Relaxed surfaces of Er2Ni2In (P4/mbm)

Miller indices refer to the conventional cell with roughly a = 7.3 Å, c = 3.5 Å. A slab's termination, or an adsorbate's site, needn't be the most stable one. Unless it was free, the lattice is the bulk crystal's, which may come from another functional.

A (201) slab (12 Er, 6 In and 12 Ni atoms), relaxed in RPBE:
30
Lattice="7.4388 0 0 0 10.4478 0 0 0 21.7466" pbc="T T F"
Ni 6.368 1.793 7.891
Ni 4.79 7.017 7.891
Er 5.004 4.21 7.966
Er 6.154 9.434 7.966
In 3.694 1.175 8.21
In 0.025 6.399 8.21
Er 1.265 3.404 8.741
Er 2.454 8.628 8.741
Ni 0.903 0.602 8.768
Ni 2.817 5.826 8.768
Ni 6.519 4.39 10.199
Ni 4.639 9.614 10.199
Er 6.133 1.59 10.512
Er 5.025 6.814 10.512
In 3.719 3.791 10.873
In 0 9.015 10.873
Er 2.413 0.768 11.235
Er 1.306 5.992 11.235
Ni 0.92 3.192 11.547
Ni 2.8 8.416 11.547
Ni 4.622 1.756 12.979
Er 6.173 4.178 13.006
Ni 6.536 6.98 12.979
Er 4.985 9.402 13.006
In 7.414 1.184 13.537
In 3.745 6.407 13.537
Er 2.434 3.372 13.781
Er 1.285 8.596 13.781
Ni 2.649 0.565 13.856
Ni 1.071 5.789 13.856

A (201) slab with O added as an adsorbate (12 Er, 6 In, 12 Ni and 1 O atoms), relaxed in RPBE with the first 16 atoms held:
31
Lattice="7.4388 0 0 0 10.4478 0 0 0 21.7466" pbc="T T F"
Ni 6.368 1.793 6.641
Ni 4.79 7.017 6.641
Er 5.004 4.21 6.716
Er 6.154 9.434 6.716
In 3.694 1.175 6.96
In 0.025 6.399 6.96
Ni 0.903 0.602 7.518
Er 1.265 3.404 7.491
Ni 2.817 5.826 7.518
Er 2.454 8.628 7.491
Ni 6.519 4.39 8.949
Ni 4.639 9.614 8.949
Er 6.133 1.59 9.262
Er 5.025 6.814 9.262
In 3.719 3.791 9.623
In 0 9.015 9.623
Er 2.434 0.757 9.963
Er 1.279 6.002 10
Ni 0.947 3.15 10.174
Ni 2.795 8.422 10.27
Ni 4.65 1.677 11.716
Ni 6.485 7.019 11.667
Er 4.971 9.375 11.763
Er 6.271 4.146 11.979
In 7.397 1.036 12.183
In 3.719 6.346 12.241
Er 1.272 8.546 12.528
Ni 2.644 0.523 12.564
Er 2.278 3.32 12.618
Ni 1.115 5.852 12.694
O 0.457 4.1 13.334

A (201) slab with O added as an adsorbate (12 Er, 6 In, 12 Ni and 1 O atoms), relaxed in RPBE with the first 16 atoms held:
31
Lattice="7.4388 0 0 0 10.4478 0 0 0 21.7466" pbc="T T F"
Ni 6.368 1.793 6.641
Ni 4.79 7.017 6.641
Er 5.004 4.21 6.716
Er 6.154 9.434 6.716
In 3.694 1.175 6.96
In 0.025 6.399 6.96
Ni 0.903 0.602 7.518
Er 1.265 3.404 7.491
Ni 2.817 5.826 7.518
Er 2.454 8.628 7.491
Ni 6.519 4.39 8.949
Ni 4.639 9.614 8.949
Er 6.133 1.59 9.262
Er 5.025 6.814 9.262
In 3.719 3.791 9.623
In 0 9.015 9.623
Er 2.402 0.781 9.982
Er 1.314 6.038 9.973
Ni 0.965 3.274 10.225
Ni 2.771 8.452 10.294
Ni 6.511 6.892 11.649
Ni 4.626 1.842 11.67
Er 6.169 4.222 11.758
Er 5.07 9.467 11.978
In 3.73 6.468 12.256
In 7.4 1.325 12.401
Er 2.441 3.429 12.53
Ni 2.659 0.659 12.564
Ni 1.095 5.829 12.573
Er 1.118 8.714 12.702
O 6.766 9.632 13.225

A (201) slab with CO added as an adsorbate (1 C, 12 Er, 6 In, 12 Ni and 1 O atoms), relaxed in RPBE with the first 16 atoms held:
32
Lattice="7.4388 0 0 0 10.4478 0 0 0 21.7466" pbc="T T F"
Ni 6.368 1.793 6.641
Ni 4.79 7.017 6.641
Er 5.004 4.21 6.716
Er 6.154 9.434 6.716
In 3.694 1.175 6.96
In 0.025 6.399 6.96
Ni 0.903 0.602 7.518
Er 1.265 3.404 7.491
Ni 2.817 5.826 7.518
Er 2.454 8.628 7.491
Ni 6.519 4.39 8.949
Ni 4.639 9.614 8.949
Er 6.133 1.59 9.262
Er 5.025 6.814 9.262
In 3.719 3.791 9.623
In 0 9.015 9.623
Er 2.425 0.771 9.965
Er 1.295 5.999 9.955
Ni 0.925 3.205 10.318
Ni 2.808 8.424 10.289
Ni 4.655 1.684 11.746
Ni 6.539 6.928 11.688
Er 6.172 4.153 11.805
Er 4.977 9.346 11.76
In 3.694 6.329 12.211
In 7.423 1.114 12.256
Er 1.263 8.451 12.521
Ni 2.64 0.483 12.563
Er 2.45 3.301 12.555
Ni 0.991 5.59 12.856
C 0.642 4.907 14.442
O 0.391 4.631 15.556

A (201) slab with CO added as an adsorbate (1 C, 12 Er, 6 In, 12 Ni and 1 O atoms), relaxed in RPBE with the first 16 atoms held:
32
Lattice="7.4388 0 0 0 10.4478 0 0 0 21.7466" pbc="T T F"
Ni 6.368 1.793 6.641
Ni 4.79 7.017 6.641
Er 5.004 4.21 6.716
Er 6.154 9.434 6.716
In 3.694 1.175 6.96
In 0.025 6.399 6.96
Ni 0.903 0.602 7.518
Er 1.265 3.404 7.491
Ni 2.817 5.826 7.518
Er 2.454 8.628 7.491
Ni 6.519 4.39 8.949
Ni 4.639 9.614 8.949
Er 6.133 1.59 9.262
Er 5.025 6.814 9.262
In 3.719 3.791 9.623
In 0 9.015 9.623
Er 2.423 0.769 9.966
Er 1.298 5.988 9.987
Ni 0.923 3.187 10.288
Ni 2.794 8.416 10.307
Ni 6.522 6.972 11.719
Er 4.985 9.374 11.745
Er 6.166 4.152 11.771
Ni 4.71 1.71 12.062
In 7.431 1.154 12.232
In 3.727 6.401 12.261
Er 2.427 3.379 12.516
Er 1.248 8.554 12.529
Ni 1.053 5.761 12.614
Ni 2.596 0.601 12.731
C 4.144 1.12 13.735
O 4.371 0.987 14.904

A (201) slab with CO added as an adsorbate (1 C, 12 Er, 6 In, 12 Ni and 1 O atoms), relaxed in RPBE with the first 16 atoms held:
32
Lattice="7.4388 0 0 0 10.4478 0 0 0 21.7466" pbc="T T F"
Ni 6.368 1.793 6.641
Ni 4.79 7.017 6.641
Er 5.004 4.21 6.716
Er 6.154 9.434 6.716
In 3.694 1.175 6.96
In 0.025 6.399 6.96
Ni 0.903 0.602 7.518
Er 1.265 3.404 7.491
Ni 2.817 5.826 7.518
Er 2.454 8.628 7.491
Ni 6.519 4.39 8.949
Ni 4.639 9.614 8.949
Er 6.133 1.59 9.262
Er 5.025 6.814 9.262
In 3.719 3.791 9.623
In 0 9.015 9.623
Er 2.436 0.775 9.938
Er 1.293 5.987 9.982
Ni 0.934 3.199 10.275
Ni 2.789 8.425 10.337
Ni 6.502 6.94 11.719
Er 6.181 4.119 11.764
Er 4.982 9.347 11.781
Ni 4.817 1.636 11.987
In 0.051 1.123 12.211
In 3.719 6.374 12.25
Ni 2.658 0.438 12.628
Er 2.402 3.407 12.614
Ni 1.034 5.741 12.611
Er 1.219 8.495 12.558
C 3.869 1.543 13.554
O 3.587 2.333 14.474
